Relaxed structures from a DFT study of the intrinsic stacking fault on (111) in a random fcc Au0.75Pd0.25 alloy

They can include metastable forms and reference structures, such as a clean host or a free molecule. Learned potentials proposed many of the starting structures, and made any amorphous part.

The alloy (54 Au and 18 Pd atoms), relaxed in r2SCAN:
72
Lattice="8.6321 -4.9837 0 0 9.9674 0 -1.4387 0.8306 14.1434" pbc="T T T"
Au 5.701 -3.252 1.161
Pd 4.304 -0.837 1.203
Au 7.202 -0.821 1.183
Au 2.854 1.617 1.187
Au 5.741 1.644 1.175
Au -0.013 1.66 1.169
Au 1.456 4.187 1.228
Au 4.29 4.189 1.195
Au 7.2 4.156 1.185
Au 0.063 6.66 1.161
Pd 2.897 6.68 1.175
Pd 1.438 9.118 1.192
Pd 4.319 -2.487 3.542
Au 0.033 -0.011 3.55
Au 2.888 -0.016 3.545
Au 5.74 -0.011 3.547
Au 7.227 2.471 3.543
Pd -0.004 4.988 3.55
Pd 2.883 4.99 3.547
Au 5.737 5.018 3.535
Au 1.502 7.431 3.509
Au 7.193 -2.466 3.56
Au 1.414 2.524 3.579
Au 4.303 2.501 3.553
Au 7.215 -4.137 5.903
Au 5.755 -1.657 5.909
Au 2.881 -1.613 5.894
Pd 1.438 0.834 5.891
Pd 4.321 0.837 5.892
Au 7.21 0.803 5.904
Pd -0.011 3.321 5.909
Au 2.85 3.301 5.887
Au 5.758 3.306 5.889
Au 1.424 5.791 5.862
Au 4.307 5.834 5.87
Au 0.042 8.31 5.926
Pd 5.753 -3.321 8.237
Au 4.323 -0.831 8.249
Au 2.86 1.634 8.204
Au 5.768 1.636 8.243
Au -0.012 1.653 8.231
Au 7.218 4.14 8.246
Au 1.406 4.176 8.235
Au 4.317 4.174 8.233
Pd 0.003 6.638 8.238
Au 2.86 6.679 8.237
Pd 1.437 -0.822 8.252
Au 7.198 -0.846 8.297
Au 4.364 -2.458 10.609
Pd 7.19 -2.481 10.586
Au 0.001 0 10.603
Au 2.878 -0.017 10.593
Pd 5.765 -0.015 10.597
Au 7.216 2.447 10.583
Au 1.401 2.499 10.589
Au 4.326 2.465 10.59
Pd -0.003 4.982 10.583
Au 2.856 4.991 10.596
Au 5.765 5.021 10.57
Au 1.423 7.476 10.583
Pd 5.76 -1.68 12.943
Au 7.173 0.807 12.917
Au -0.026 3.336 12.919
Au 5.772 3.321 12.942
Pd -0.001 8.302 12.949
Pd 2.857 8.288 12.949
Au 7.217 -4.146 12.952
Au 4.306 0.742 12.956
Au 1.444 0.757 13.004
Au 2.871 3.317 12.956
Au 1.404 5.869 12.961
Au 4.312 5.855 12.958

The alloy (54 Au and 18 Pd atoms), relaxed in r2SCAN:
72
Lattice="8.6321 -4.9837 0 0 9.9674 0 0 -1.6612 14.1435" pbc="T T T"
Pd 5.73 -1.683 1.142
Au 8.602 -1.674 1.147
Au 1.469 5.853 1.144
Au 0.037 8.317 1.139
Au 7.137 -4.127 1.173
Pd 2.902 -1.672 1.157
Au 1.448 0.832 1.178
Au 4.32 0.798 1.183
Au 7.184 0.818 1.157
Au 2.868 3.325 1.189
Au 5.721 3.362 1.209
Pd 4.3 5.836 1.16
Au 4.325 -2.495 3.507
Au 7.179 -2.476 3.543
Au 5.754 -0.017 3.531
Pd 1.441 2.493 3.542
Pd 4.323 2.462 3.544
Au 7.176 2.52 3.53
Au 2.945 4.941 3.525
Au 0.052 4.975 3.536
Au 1.468 7.487 3.541
Au 8.622 -4.941 3.554
Au 2.851 0.014 3.562
Pd 5.761 4.997 3.554
Au 7.197 -4.144 5.917
Pd 2.876 -1.658 5.898
Pd 5.759 -1.658 5.9
Pd 1.432 0.831 5.912
Au 4.289 0.803 5.884
Au 7.19 0.813 5.885
Au 0.021 3.298 5.908
Au 2.865 3.299 5.873
Au 5.741 3.344 5.88
Au 1.477 5.825 5.932
Au 4.319 5.874 5.899
Au 0.018 8.326 5.907
Au 4.299 -0.859 8.208
Au 7.207 -0.854 8.245
Au 1.425 -0.837 8.231
Au 2.847 1.683 8.24
Au 5.754 1.679 8.234
Pd 1.445 4.149 8.244
Au 4.298 4.19 8.244
Pd 7.19 4.157 8.246
Au 0.021 6.632 8.247
Au 5.763 -3.323 8.259
Au 0.007 1.648 8.302
Pd 2.877 6.654 8.26
Pd 8.631 -4.971 10.591
Au 4.32 -2.514 10.601
Pd 7.209 -2.507 10.602
Au 2.842 0.007 10.589
Au 5.764 -0.032 10.596
Pd 1.441 2.493 10.588
Au 4.302 2.496 10.599
Au 7.197 2.526 10.574
Au 0.021 4.94 10.586
Au 2.865 4.985 10.595
Au 5.803 5.016 10.623
Au 1.433 7.475 10.598
Pd 7.193 -4.159 12.938
Au 5.763 -1.748 12.95
Au 8.626 -1.678 12.908
Au 1.415 0.838 12.91
Au 7.203 0.838 12.941
Au 2.87 3.36 12.946
Au 8.623 3.352 12.929
Pd 1.435 5.814 12.935
Au 2.877 -1.733 12.972
Au 4.316 0.81 12.958
Au 5.731 3.37 12.97
Pd 4.309 5.799 12.961

The alloy (54 Au and 18 Pd atoms), relaxed in r2SCAN:
72
Lattice="8.6321 -4.9837 0 0 9.9674 0 1.4387 0.8306 14.1446" pbc="T T T"
Pd 5.729 -1.687 1.136
Au 8.609 -1.649 1.137
Au 8.664 3.331 1.134
Au 1.46 5.842 1.145
Pd 2.898 8.278 1.136
Au 1.46 0.832 1.159
Au 4.314 0.786 1.165
Au 7.172 0.821 1.152
Au 2.88 3.365 1.199
Au 5.732 3.353 1.178
Pd 4.318 5.837 1.152
Au 7.149 5.866 1.161
Au 8.638 -3.309 3.516
Au 4.324 -0.861 3.494
Au 7.184 -0.855 3.511
Au 8.633 1.623 3.53
Pd 1.44 4.152 3.515
Pd 4.32 4.17 3.521
Au 7.17 4.18 3.517
Au 2.922 6.6 3.474
Pd 5.752 6.649 3.502
Au 1.472 9.115 3.5
Au 2.901 1.725 3.572
Au 5.745 1.658 3.554
Au 5.751 -1.619 5.896
Au 8.664 -1.635 5.899
Au 1.448 0.849 5.904
Pd 4.297 0.809 5.901
Pd 7.195 0.828 5.897
Pd 2.872 3.329 5.904
Au 5.697 3.281 5.878
Au 8.613 3.303 5.878
Au 1.464 5.793 5.892
Au 4.32 5.796 5.863
Au 7.189 5.843 5.894
Au 2.902 8.303 5.923
Au 5.736 1.628 8.213
Au 8.647 1.635 8.247
Au 2.861 1.655 8.237
Au 4.285 4.176 8.247
Au 7.191 4.167 8.24
Au 1.458 9.122 8.247
Pd 8.63 -3.315 8.261
Pd 4.314 -0.83 8.268
Au 7.204 -0.835 8.26
Au 1.447 4.141 8.307
Pd 2.884 6.639 8.256
Au 5.737 6.68 8.258
Au 7.245 -2.455 10.631
Au 2.871 -0.001 10.599
Au 5.761 -0.021 10.603
Pd 8.651 -0.012 10.609
Pd 1.439 2.508 10.602
Au 4.281 2.499 10.593
Au 7.202 2.462 10.599
Pd 2.882 4.986 10.595
Au 5.742 4.988 10.608
Au 8.636 5.018 10.578
Au 1.459 7.435 10.586
Au 4.306 7.478 10.607
Pd 8.636 -1.658 12.948
Au 7.206 0.75 12.949
Au 1.427 0.863 12.933
Au 2.858 3.336 12.92
Au 8.642 3.332 12.944
Au 1.439 5.805 12.911
Pd 2.871 8.31 12.938
Pd 5.752 -1.668 12.971
Au 4.313 0.761 12.969
Au 5.748 3.305 12.964
Au 4.313 5.859 12.957
Au 7.173 5.869 12.973

The alloy (54 Au and 18 Pd atoms), relaxed in r2SCAN:
72
Lattice="8.6321 -4.9837 0 0 9.9674 0 -1.4387 0.8306 14.1459" pbc="T T T"
Au -0.027 3.334 1.145
Au 1.463 5.84 1.143
Au 0.033 8.317 1.137
Pd 2.898 8.278 1.147
Au 7.148 -4.098 1.17
Pd 5.726 -1.682 1.151
Au 1.45 0.83 1.164
Au 4.311 0.786 1.169
Au 7.174 0.822 1.153
Au 2.879 3.36 1.201
Au 5.736 3.355 1.178
Pd 4.319 5.835 1.164
Pd 5.75 -3.32 3.496
Au 4.325 -0.85 3.503
Au 1.476 -0.843 3.506
Au 7.168 -0.847 3.501
Au 0 1.689 3.533
Au 5.743 1.674 3.534
Pd 1.42 4.158 3.497
Pd 4.319 4.158 3.506
Au 7.181 4.183 3.514
Au 0.021 6.631 3.511
Au 2.925 6.602 3.473
Au 2.858 1.701 3.551
Au 2.853 4.948 5.817
Au 5.743 5.006 5.847
Au 4.33 -2.469 5.863
Au 7.176 -2.487 5.884
Au 0.066 0.019 5.889
Pd 2.892 0.001 5.859
Pd 5.761 0.002 5.866
Pd 1.425 2.499 5.878
Au 4.298 2.467 5.875
Au 7.206 2.475 5.892
Au -0.008 4.967 5.873
Au 1.455 7.498 5.909
Pd 5.752 -3.319 8.249
Au 4.315 -0.827 8.221
Au 2.834 1.633 8.208
Au 5.77 1.627 8.242
Au 7.222 4.135 8.231
Au 1.42 4.169 8.241
Au 4.327 4.166 8.229
Au 7.18 -0.835 8.3
Au -0.033 1.659 8.255
Pd 0.018 6.632 8.255
Au 2.878 6.669 8.255
Pd 1.443 9.13 8.263
Au 4.371 -2.453 10.631
Pd 7.193 -2.475 10.617
Au 2.888 -0.026 10.607
Pd 5.772 -0.017 10.612
Au 7.217 2.448 10.588
Au 1.406 2.497 10.608
Au 4.327 2.46 10.6
Pd 0.005 4.981 10.606
Au 2.866 4.986 10.61
Au 5.761 5.018 10.578
Au 1.433 7.476 10.615
Au -0.006 9.962 10.608
Au 7.179 -4.123 12.94
Au 7.191 0.82 12.914
Au -0.022 3.334 12.93
Au 5.767 3.331 12.944
Pd -0.005 8.308 12.944
Pd 5.754 -1.658 12.96
Au 4.327 0.748 12.954
Au 1.436 0.759 12.977
Au 2.873 3.304 12.969
Au 1.437 5.857 12.963
Au 4.296 5.868 12.977
Pd 2.875 8.298 12.982

The alloy (54 Au and 18 Pd atoms), relaxed in r2SCAN:
72
Lattice="8.6321 -4.9837 0 0 9.9674 0 0 -1.6612 14.1462" pbc="T T T"
Au 0.034 8.316 1.141
Au 7.152 -4.097 1.171
Pd 2.897 -1.69 1.159
Pd 5.729 -1.683 1.162
Au 8.611 -1.649 1.151
Au 1.454 0.827 1.167
Au 4.311 0.783 1.171
Au 7.177 0.82 1.156
Au 2.88 3.36 1.203
Au 5.734 3.357 1.178
Au 1.466 5.84 1.152
Pd 4.324 5.833 1.176
Pd 5.752 -3.321 3.507
Au 4.323 -0.852 3.509
Au 1.472 -0.847 3.519
Au 7.17 -0.847 3.507
Au 0.003 1.688 3.531
Au 5.741 1.671 3.528
Pd 1.428 4.154 3.511
Pd 4.318 4.153 3.518
Au 7.181 4.18 3.509
Au 0.023 6.627 3.517
Au 2.929 6.596 3.482
Au 2.858 1.698 3.553
Au 2.856 4.952 5.835
Au 5.74 4.998 5.839
Au 7.185 -2.497 5.87
Au 4.311 -2.449 5.86
Au 0.024 0.016 5.878
Pd 2.876 0.005 5.852
Pd 5.759 -0.002 5.852
Pd 1.428 2.483 5.874
Au 4.291 2.466 5.867
Au 7.198 2.477 5.869
Au 0.011 4.949 5.864
Au 1.472 7.477 5.901
Pd 7.184 -4.162 8.224
Pd 2.881 -1.654 8.22
Au 5.763 -1.691 8.232
Au 8.63 -1.704 8.249
Au 1.432 0.821 8.229
Au 4.312 0.787 8.183
Au 7.203 0.821 8.211
Au 2.836 3.329 8.229
Au 5.745 3.353 8.226
Pd 1.425 5.814 8.216
Au 4.278 5.83 8.217
Au 0.019 8.329 8.248
Pd 8.621 -4.955 10.598
Au 4.324 -2.492 10.607
Pd 7.224 -2.5 10.6
Au 2.838 -0.007 10.585
Au 5.774 -0.024 10.604
Pd 1.455 2.484 10.598
Au 4.305 2.489 10.596
Au 7.191 2.517 10.597
Au 0.034 4.957 10.586
Au 2.885 4.994 10.627
Au 5.81 5.051 10.624
Au 1.437 7.469 10.571
Au 1.418 0.844 12.926
Au 0.004 3.315 12.917
Au 8.626 3.356 12.939
Pd 7.199 -4.145 12.968
Au 2.873 -1.733 12.978
Au 5.769 -1.744 12.962
Au 4.306 0.814 12.97
Au 7.205 0.838 12.957
Au 2.88 3.368 12.97
Au 5.735 3.385 12.978
Pd 1.435 5.822 12.956
Pd 4.317 5.81 13

The alloy (54 Au and 18 Pd atoms), relaxed in r2SCAN:
72
Lattice="8.6321 -4.9837 0 0 9.9674 0 1.4387 0.8306 14.1444" pbc="T T T"
Au 8.663 3.327 1.147
Pd 5.726 -1.679 1.17
Au 8.603 -1.65 1.164
Au 1.447 0.824 1.176
Au 4.306 0.787 1.176
Au 7.17 0.82 1.16
Au 2.878 3.36 1.21
Au 5.731 3.359 1.178
Au 1.467 5.838 1.16
Pd 4.327 5.835 1.181
Au 7.146 5.873 1.171
Pd 2.897 8.278 1.173
Au 8.632 -3.296 3.538
Au 4.324 -0.848 3.518
Au 7.169 -0.845 3.516
Au 8.655 1.641 3.522
Au 5.738 1.671 3.532
Pd 1.428 4.155 3.52
Pd 4.319 4.154 3.52
Au 7.18 4.18 3.507
Au 2.932 6.597 3.486
Pd 5.754 6.648 3.515
Au 1.472 9.12 3.522
Au 2.854 1.698 3.562
Au 2.86 4.956 5.834
Au 5.744 4.999 5.842
Au 7.19 -2.491 5.881
Pd 2.878 0.004 5.863
Pd 5.759 0.003 5.867
Au 8.643 -0.031 5.873
Pd 1.424 2.49 5.884
Au 4.289 2.47 5.871
Au 7.195 2.475 5.869
Au 8.656 4.997 5.878
Au 1.479 7.478 5.901
Au 4.318 7.521 5.864
Au 5.762 -1.659 8.225
Au 1.429 0.824 8.203
Au 4.301 0.8 8.185
Au 7.203 0.802 8.22
Au 2.843 3.347 8.214
Au 5.759 3.344 8.217
Au 8.661 3.31 8.225
Pd 1.439 5.804 8.202
Au 4.3 5.846 8.203
Pd 7.195 5.815 8.206
Pd 2.884 8.316 8.218
Au 8.633 -1.676 8.268
Au 2.854 6.64 10.546
Pd 8.654 -3.303 10.575
Au 4.341 -0.862 10.609
Pd 7.209 -0.855 10.6
Au 5.763 1.642 10.584
Au 8.633 1.603 10.557
Au 2.86 1.683 10.567
Pd 1.417 4.142 10.578
Au 4.299 4.172 10.582
Au 7.221 4.198 10.566
Au 5.816 6.676 10.576
Au 1.466 9.141 10.58
Pd 8.623 -1.654 12.942
Au 7.189 0.741 12.949
Au 1.405 0.848 12.936
Au 2.849 3.334 12.942
Au 8.631 3.308 12.944
Au 1.448 5.8 12.926
Pd 5.762 -1.661 12.99
Au 4.295 0.756 12.979
Au 5.745 3.309 12.96
Au 4.341 5.881 12.965
Au 7.191 5.881 12.954
Pd 2.871 8.307 12.952

The alloy (54 Au and 18 Pd atoms), relaxed in r2SCAN:
72
Lattice="8.632 -4.9837 0 0 9.9674 0 -1.4387 0.8306 14.1432" pbc="T T T"
Au 1.467 -0.838 1.176
Au 4.35 -0.762 1.183
Au 7.183 -0.784 1.15
Au 0.012 1.643 1.185
Pd 2.89 1.661 1.189
Pd 5.76 1.668 1.188
Au 1.464 4.14 1.193
Pd 4.299 4.137 1.182
Au 7.152 4.104 1.193
Au 0 6.648 1.17
Au 2.882 6.625 1.206
Au 5.744 6.63 1.179
Au 7.176 -2.466 3.545
Pd 5.766 0.012 3.532
Au 1.472 2.493 3.532
Au 4.357 2.469 3.493
Pd 7.192 2.488 3.538
Au -0.005 5.004 3.539
Au 5.715 4.962 3.53
Au 2.92 0.003 3.565
Pd 2.877 4.977 3.56
Au 1.423 7.48 3.587
Au 4.297 7.482 3.562
Au -0.019 9.939 3.562
Au 7.171 0.86 5.847
Pd 2.878 -1.657 5.912
Au 5.696 -1.6 5.893
Au 1.467 0.786 5.895
Pd 4.317 0.844 5.882
Au 0.006 3.321 5.902
Au 2.907 3.318 5.878
Au 5.764 3.32 5.882
Au 4.283 5.831 5.915
Au 7.191 5.813 5.907
Au 1.448 5.85 5.908
Pd -0.008 8.306 5.904
Pd 4.296 -0.816 8.232
Au 7.161 -0.833 8.242
Au 2.9 1.667 8.233
Au 5.736 1.662 8.233
Pd 4.323 4.163 8.235
Au -0.006 6.647 8.24
Pd 2.867 6.657 8.245
Au 5.704 6.654 8.24
Au 1.466 9.106 8.223
Au 0.023 1.649 8.286
Au 7.199 4.141 8.259
Au 1.472 4.163 8.256
Au 4.296 -2.472 10.558
Au 7.225 -2.517 10.603
Au 2.855 0.029 10.58
Au 5.746 0.032 10.61
Pd 1.447 2.508 10.6
Au 4.31 2.506 10.594
Pd 7.194 2.486 10.593
Au -0.017 4.991 10.608
Au 2.881 4.986 10.571
Au 5.781 4.954 10.579
Au 1.393 7.495 10.597
Pd 0.004 9.95 10.586
Au 5.759 -1.629 12.948
Au 1.423 0.831 12.925
Pd 4.309 0.825 12.942
Pd 7.22 0.821 12.946
Au 5.784 3.231 12.946
Au 7.199 5.759 12.94
Pd -0.006 8.291 12.942
Au 2.856 -1.632 12.954
Au 0.022 3.32 12.966
Au 2.895 3.292 13
Au 1.435 5.829 12.97
Au 4.314 5.796 12.955

The alloy (54 Au and 18 Pd atoms), relaxed in r2SCAN:
72
Lattice="8.632 -4.9837 0 0 9.9674 0 0 -1.6612 14.1451" pbc="T T T"
Pd 7.177 0.818 1.135
Au 8.603 3.295 1.145
Au 1.394 5.805 1.147
Au 7.19 -4.147 1.174
Au 2.866 -1.663 1.152
Au 5.748 -1.615 1.157
Au 8.612 -1.621 1.181
Au 1.463 0.836 1.16
Pd 4.34 0.828 1.158
Au 2.947 3.291 1.2
Pd 5.765 3.301 1.159
Au 4.318 5.797 1.173
Au 8.617 -4.971 3.544
Pd 7.195 -2.491 3.531
Au 2.912 0.025 3.518
Au 5.789 -0.006 3.513
Pd 8.626 0.018 3.528
Au 1.421 2.526 3.536
Pd 4.313 2.482 3.547
Au 7.156 2.461 3.49
Au 5.733 4.952 3.537
Au 4.369 -2.503 3.577
Au 2.856 4.996 3.584
Au 1.426 7.457 3.555
Au 7.13 -4.093 5.893
Au 2.905 -1.7 5.898
Pd 5.756 -1.644 5.901
Au 8.606 -1.626 5.851
Au 1.438 0.833 5.904
Au 4.34 0.83 5.893
Au 7.205 0.834 5.891
Au 5.723 3.337 5.911
Au 8.627 3.319 5.906
Au 2.887 3.363 5.912
Pd 1.433 5.817 5.914
Pd 4.321 5.82 5.918
Pd 5.738 -3.311 8.241
Au 8.598 -3.326 8.244
Au 4.34 -0.823 8.243
Au 7.177 -0.827 8.244
Pd 5.764 1.672 8.24
Au 1.433 4.156 8.245
Pd 4.307 4.165 8.249
Au 7.143 4.159 8.238
Au 2.909 6.617 8.226
Au 1.462 -0.842 8.288
Au 2.907 1.672 8.26
Au 0.009 6.636 8.268
Au 4.301 -2.463 10.585
Au 7.186 -2.465 10.617
Au 0.029 -0.031 10.604
Pd 2.885 0.016 10.605
Au 5.757 0.011 10.602
Au 1.418 2.501 10.611
Au 4.321 2.493 10.574
Au 7.224 2.457 10.586
Pd 0.005 4.978 10.603
Au 2.839 5.007 10.597
Au 5.74 4.994 10.562
Pd 1.451 7.459 10.594
Au 7.195 -4.126 12.943
Au 2.888 -1.666 12.921
Pd 5.753 -1.668 12.945
Pd 8.627 -1.662 12.942
Pd 1.434 5.8 12.93
Au 4.31 5.824 12.94
Au 0.028 8.26 12.932
Au 7.223 0.747 12.956
Au 1.446 0.847 12.952
Au 4.339 0.795 12.971
Au 2.852 3.337 12.954
Au 5.771 3.289 12.953

The alloy (54 Au and 18 Pd atoms), relaxed in r2SCAN:
72
Lattice="8.632 -4.9837 0 0 9.9674 0 1.4387 0.8306 14.1433" pbc="T T T"
Pd 4.336 0.829 1.142
Pd 7.184 0.828 1.14
Pd 5.768 3.302 1.145
Au 1.402 5.831 1.133
Au 2.88 8.316 1.142
Au 5.765 -1.592 1.162
Au 8.619 -1.614 1.159
Au 1.466 0.837 1.163
Au 2.937 3.316 1.178
Au 8.605 3.283 1.155
Au 4.338 5.793 1.186
Au 7.198 5.807 1.154
Au 8.633 -3.294 3.529
Au 4.34 -0.831 3.537
Pd 7.195 -0.804 3.514
Au 5.804 1.649 3.457
Pd 8.617 1.649 3.498
Au 2.928 1.671 3.512
Au 7.169 4.143 3.498
Au 1.432 4.174 3.515
Pd 4.337 4.164 3.523
Au 2.864 6.64 3.528
Au 5.766 6.681 3.545
Au 1.431 9.111 3.535
Pd 5.759 -1.658 5.903
Au 8.549 -1.614 5.887
Au 1.443 0.829 5.902
Au 4.347 0.788 5.887
Pd 7.175 0.825 5.87
Au 2.877 3.338 5.877
Au 5.751 3.305 5.88
Au 8.606 3.308 5.889
Au 1.394 5.849 5.873
Au 7.156 5.819 5.934
Au 4.307 5.858 5.904
Pd 2.87 8.315 5.9
Au 8.579 -3.324 8.249
Au 4.343 -0.862 8.226
Au 5.776 1.66 8.244
Au 1.404 4.139 8.245
Pd 7.173 -0.826 8.251
Au 2.899 1.645 8.282
Au 8.606 1.654 8.252
Au 4.342 4.16 8.262
Pd 7.196 4.152 8.257
Au 2.869 6.648 8.255
Pd 5.737 6.654 8.264
Au 1.441 9.12 8.27
Au 7.178 -2.484 10.571
Pd 2.889 -0.017 10.596
Au 5.739 0.025 10.59
Au 8.626 0.023 10.625
Au 1.47 2.458 10.605
Pd 4.322 2.503 10.604
Au 7.195 2.496 10.612
Au 8.663 4.945 10.594
Au 2.855 4.992 10.614
Au 5.757 4.983 10.579
Pd 1.443 7.468 10.611
Au 4.276 7.501 10.606
Au 8.635 -1.634 12.949
Au 1.47 0.784 12.937
Au 4.329 0.828 12.922
Pd 1.435 5.817 12.95
Pd 2.874 8.3 12.937
Au 5.754 -1.652 12.952
Pd 7.194 0.824 12.957
Au 8.665 3.243 12.962
Au 2.887 3.335 12.951
Au 5.778 3.289 12.97
Au 4.292 5.835 12.957
Au 7.206 5.783 12.957

The alloy (54 Au and 18 Pd atoms), relaxed in r2SCAN:
72
Lattice="8.632 -4.9837 0 0 9.9674 0 -1.4387 0.8306 14.1458" pbc="T T T"
Pd 4.33 0.823 1.15
Pd 7.178 0.827 1.144
Au 1.399 5.829 1.142
Au 2.874 -1.658 1.157
Au 5.761 -1.599 1.164
Au 1.458 0.829 1.163
Au 2.929 3.309 1.18
Pd 5.759 3.3 1.15
Au -0.012 3.364 1.155
Au 4.325 5.785 1.194
Au 7.191 5.805 1.153
Au -0.035 8.267 1.158
Au 5.786 1.641 3.448
Au 5.732 -3.307 3.529
Au 4.348 -0.824 3.533
Pd 7.197 -0.811 3.487
Au -0.014 1.688 3.513
Au 2.908 1.658 3.506
Pd 4.315 4.149 3.52
Au 7.153 4.136 3.491
Au 1.438 4.18 3.51
Pd -0.009 6.642 3.482
Au 2.86 6.645 3.549
Au 1.417 9.108 3.535
Au 7.215 2.482 5.837
Au -0.023 5.016 5.821
Pd 4.294 -2.473 5.891
Au 7.145 -2.436 5.854
Au 2.922 -0.044 5.896
Pd 5.746 0.021 5.859
Au 1.438 2.497 5.877
Au 4.333 2.505 5.858
Au 2.889 5.033 5.911
Au 5.73 4.998 5.88
Pd 1.441 7.468 5.872
Au 0.004 9.961 5.883
Au 7.156 -0.827 8.22
Au 5.756 1.659 8.243
Pd 4.315 4.151 8.248
Au 0.025 6.646 8.234
Pd 2.871 6.656 8.249
Au 5.681 6.652 8.219
Au 1.476 9.108 8.24
Pd 4.321 -0.822 8.257
Au 0.006 1.648 8.276
Au 2.894 1.669 8.257
Au 7.192 4.143 8.277
Au 1.457 4.158 8.259
Au 7.221 -2.522 10.597
Au 2.866 0.024 10.608
Au 5.755 0.025 10.63
Pd 1.446 2.5 10.613
Au 4.325 2.497 10.617
Pd 7.202 2.486 10.62
Au -0.025 4.992 10.615
Au 2.878 4.981 10.584
Au 5.783 4.95 10.592
Au 1.398 7.497 10.616
Au 4.301 7.481 10.576
Pd 0.014 9.951 10.608
Au 5.755 -1.635 12.949
Au 1.449 0.824 12.935
Au 0.007 3.332 12.949
Au 7.22 5.769 12.935
Au 2.873 -1.657 12.963
Pd 4.316 0.823 12.963
Pd 7.188 0.835 12.96
Au 5.785 3.244 12.967
Au 2.897 3.286 12.976
Au 1.411 5.831 12.963
Au 4.324 5.78 12.961
Pd -0.006 8.3 12.951

The alloy (54 Au and 18 Pd atoms), relaxed in r2SCAN:
72
Lattice="8.632 -4.9837 0 0 9.9674 0 0 -1.6612 14.1433" pbc="T T T"
Au 1.401 5.831 1.148
Au 7.19 -4.162 1.159
Au 2.876 -1.656 1.162
Au 5.763 -1.599 1.17
Au 8.621 -1.62 1.16
Au 1.458 0.832 1.163
Pd 4.33 0.824 1.156
Pd 7.18 0.827 1.155
Au 2.93 3.311 1.186
Pd 5.759 3.299 1.161
Au 8.597 3.284 1.164
Au 4.326 5.788 1.204
Au 5.737 -3.31 3.541
Au 8.615 -3.293 3.52
Au 1.41 -0.856 3.532
Au 4.348 -0.825 3.535
Pd 7.199 -0.813 3.498
Au 5.787 1.639 3.455
Au 2.908 1.662 3.508
Pd 8.622 1.659 3.495
Pd 4.318 4.148 3.532
Au 7.15 4.135 3.5
Au 1.437 4.18 3.512
Au 2.858 6.651 3.554
Pd 5.753 0.012 5.846
Au 8.613 0.032 5.818
Au 7.201 2.482 5.844
Au 8.624 -4.982 5.873
Pd 4.313 -2.484 5.879
Au 7.139 -2.427 5.868
Au 2.902 -0.047 5.868
Au 1.443 2.499 5.876
Au 4.347 2.484 5.854
Au 2.887 5.028 5.881
Au 5.722 5 5.891
Pd 1.433 7.476 5.868
Au 7.149 -4.139 8.23
Au 2.895 -1.692 8.224
Pd 5.734 -1.663 8.204
Au 8.61 -1.646 8.241
Au 4.339 0.81 8.22
Au 7.17 0.806 8.211
Pd 5.775 3.319 8.215
Au 2.931 3.356 8.229
Au 1.428 5.828 8.241
Pd 4.313 5.826 8.227
Au 0.005 8.299 8.216
Au 1.466 0.839 8.251
Au 4.314 -2.475 10.573
Au 7.189 -2.46 10.622
Au 0.025 -0.025 10.594
Pd 2.879 0 10.603
Au 5.759 -0.028 10.605
Au 1.418 2.514 10.617
Au 4.31 2.469 10.591
Au 7.218 2.457 10.583
Pd 0.01 4.99 10.617
Au 2.838 5.032 10.608
Au 5.732 4.957 10.564
Pd 1.447 7.478 10.596
Au 2.894 -1.672 12.933
Au 1.448 0.841 12.948
Au 0.028 8.261 12.94
Au 7.194 -4.126 12.951
Pd 5.755 -1.671 12.97
Pd 8.625 -1.655 12.969
Au 4.338 0.79 12.979
Au 7.22 0.753 12.971
Au 2.849 3.344 12.969
Au 5.763 3.287 12.97
Pd 1.434 5.81 12.955
Au 4.316 5.821 12.964

The alloy (54 Au and 18 Pd atoms), relaxed in r2SCAN:
72
Lattice="8.632 -4.9837 0 0 9.9674 0 1.4387 0.8306 14.1419" pbc="T T T"
Au 5.764 -1.599 1.175
Au 8.619 -1.62 1.167
Au 1.453 0.826 1.17
Pd 4.333 0.82 1.177
Pd 7.178 0.83 1.162
Au 2.926 3.307 1.189
Pd 5.761 3.295 1.167
Au 8.592 3.283 1.16
Au 1.397 5.829 1.152
Au 4.322 5.783 1.204
Au 7.19 5.8 1.161
Au 2.877 8.305 1.176
Au 8.615 -3.296 3.525
Au 4.35 -0.829 3.545
Pd 7.2 -0.813 3.505
Au 5.79 1.639 3.465
Au 2.907 1.659 3.514
Pd 8.624 1.661 3.498
Pd 4.319 4.147 3.537
Au 7.153 4.134 3.502
Au 1.438 4.178 3.515
Au 5.736 6.656 3.541
Au 1.409 9.109 3.54
Au 2.858 6.648 3.561
Au 8.611 0.032 5.816
Au 7.136 -2.429 5.867
Au 2.903 -0.046 5.875
Pd 5.753 0.013 5.854
Au 1.447 2.494 5.88
Au 4.347 2.486 5.857
Au 7.203 2.488 5.85
Au 2.889 5.021 5.886
Au 5.723 5.002 5.893
Au 8.627 4.984 5.885
Pd 1.43 7.475 5.878
Pd 4.313 7.481 5.887
Au 8.606 -1.662 8.213
Pd 5.733 -1.646 8.198
Au 4.342 0.832 8.213
Au 7.176 0.831 8.199
Au 2.917 3.334 8.232
Pd 5.767 3.329 8.206
Au 8.637 3.311 8.232
Au 1.438 5.821 8.217
Pd 4.307 5.831 8.221
Au 7.143 5.825 8.22
Au 2.904 8.273 8.205
Au 1.463 0.819 8.259
Au 5.734 6.675 10.545
Au 8.668 -3.337 10.588
Au 4.256 -0.809 10.58
Au 7.172 -0.805 10.573
Pd 8.622 1.643 10.573
Pd 2.892 1.684 10.575
Au 5.769 1.678 10.581
Au 7.23 4.131 10.571
Au 1.439 4.176 10.592
Au 4.346 4.167 10.551
Au 2.821 6.671 10.611
Pd 1.432 9.124 10.572
Au 1.48 0.778 12.907
Au 8.673 3.235 12.934
Au 2.875 3.323 12.939
Au 5.755 -1.662 12.958
Au 8.625 -1.645 12.953
Au 4.351 0.827 12.954
Pd 7.21 0.821 12.957
Au 5.792 3.284 12.993
Pd 1.418 5.804 12.961
Au 4.276 5.826 12.952
Au 7.196 5.77 12.964
Pd 2.885 8.304 12.959
